Relaxed crystal structures

SrCdSi2P4 (I-4), relaxed in r2SCAN:
{"group": "I-4", "cell": {"a": 6.434, "c": 8.526}, "sites": [["Sr", "2a", 0, 0, 0], ["Cd", "2c", 0, 0.5, 0.25], ["Si", "2b", 0, 0, 0.5], ["Si", "2d", 0, 0.5, 0.75], ["P", "8g", 0.1758, 0.2321, 0.6395]]}

CaMgSi2As4 (I-4), relaxed in r2SCAN:
{"group": "I-4", "cell": {"a": 6.446, "c": 9.23}, "sites": [["Ca", "2a", 0, 0, 0], ["Mg", "2c", 0, 0.5, 0.25], ["Si", "2b", 0, 0, 0.5], ["Si", "2d", 0, 0.5, 0.75], ["As", "8g", 0.193, 0.237, 0.6338]]}
